Relaxed structures from a DFT study of rutile TiO2 with 1 Al for Ti and 1 F for O in 8 formula units; lowest arrangement found, (110) film at 0% biaxial strain

They can include metastable forms, forms that only their symmetry keeps from distorting, and reference structures, such as a clean host or a free molecule. Many lattices were held, and may come from another functional. Learned potentials proposed many of the starting structures, and made any amorphous part.

A crystal, started in the rutile structure (AlTi7O15F), relaxed in PBEsol while clamped as a (110) film:
{"group": "Cm", "cell": {"a": 13.424, "b": 6.426, "c": 6.535, "beta": 119.02}, "sites": [["Al", "2a", 0.3708, 0.5, 0.372], ["F", "2a", 0.4903, 0.5, 0.2962], ["O", "2a", 0.2478, 0, 0.5542], ["O", "2a", 0.2484, 0, 0.946], ["O", "2a", 0.2507, 0.5, 0.0571], ["O", "2a", 0.2508, 0.5, 0.4469], ["O", "2a", 0.4946, 0.5, 0.679], ["O", "2a", 0.4989, 0, 0.8012], ["O", "2a", 0.4989, 0, 0.1939], ["O", "4b", 0.1212, 0.1944, 0.1219], ["O", "4b", 0.1224, 0.3026, 0.6211], ["O", "4b", 0.3726, 0.1988, 0.3715], ["O", "4b", 0.3738, 0.3045, 0.8733], ["Ti", "2a", 0.1325, 0.5, 0.1483], ["Ti", "2a", 0.1353, 0, 0.6499], ["Ti", "2a", 0.2477, 0.5, 0.7636], ["Ti", "2a", 0.2496, 0, 0.2616], ["Ti", "2a", 0.384, 0, 0.879], ["Ti", "2a", 0.4948, 0, 0.4965], ["Ti", "2a", 0.4975, 0.5, 0.9616]]}

A crystal, started in the rutile structure (AlTi7O15F), relaxed in r2SCAN+rVV10 while clamped as a (110) film:
{"group": "Cm", "cell": {"a": 13.447, "b": 6.415, "c": 6.513, "beta": 118.9}, "sites": [["Al", "2a", 0.3707, 0.5, 0.3723], ["F", "2a", 0.4899, 0.5, 0.2959], ["O", "2a", 0.248, 0, 0.5544], ["O", "2a", 0.2482, 0, 0.9459], ["O", "2a", 0.2514, 0.5, 0.4472], ["O", "2a", 0.2514, 0.5, 0.058], ["O", "2a", 0.4943, 0.5, 0.6788], ["O", "2a", 0.4992, 0, 0.8019], ["O", "2a", 0.4993, 0, 0.1947], ["O", "4b", 0.1212, 0.1944, 0.1224], ["O", "4b", 0.1225, 0.3024, 0.6209], ["O", "4b", 0.3728, 0.1995, 0.3716], ["O", "4b", 0.3739, 0.3043, 0.874], ["Ti", "2a", 0.1326, 0.5, 0.1467], ["Ti", "2a", 0.1346, 0, 0.6492], ["Ti", "2a", 0.2474, 0.5, 0.7616], ["Ti", "2a", 0.2497, 0, 0.2614], ["Ti", "2a", 0.3837, 0, 0.8789], ["Ti", "2a", 0.4943, 0, 0.495], ["Ti", "2a", 0.4973, 0.5, 0.9627]]}

A crystal, started in the rutile structure (AlTi7O15F), relaxed in LDA while clamped as a (110) film:
{"group": "Cm", "cell": {"a": 13.32, "b": 6.374, "c": 6.459, "beta": 118.93}, "sites": [["Al", "2a", 0.3705, 0.5, 0.372], ["F", "2a", 0.4907, 0.5, 0.2955], ["O", "2a", 0.2479, 0, 0.5551], ["O", "2a", 0.2489, 0, 0.9478], ["O", "2a", 0.2507, 0.5, 0.4483], ["O", "2a", 0.2507, 0.5, 0.0565], ["O", "2a", 0.4945, 0.5, 0.6795], ["O", "2a", 0.4992, 0, 0.1952], ["O", "2a", 0.4998, 0, 0.8028], ["O", "4b", 0.1212, 0.1947, 0.1228], ["O", "4b", 0.1222, 0.3019, 0.6209], ["O", "4b", 0.3726, 0.1996, 0.3721], ["O", "4b", 0.3738, 0.304, 0.8742], ["Ti", "2a", 0.1321, 0.5, 0.142], ["Ti", "2a", 0.1345, 0, 0.6497], ["Ti", "2a", 0.2475, 0.5, 0.7568], ["Ti", "2a", 0.2499, 0, 0.2615], ["Ti", "2a", 0.3833, 0, 0.8798], ["Ti", "2a", 0.4949, 0, 0.4949], ["Ti", "2a", 0.4977, 0.5, 0.965]]}
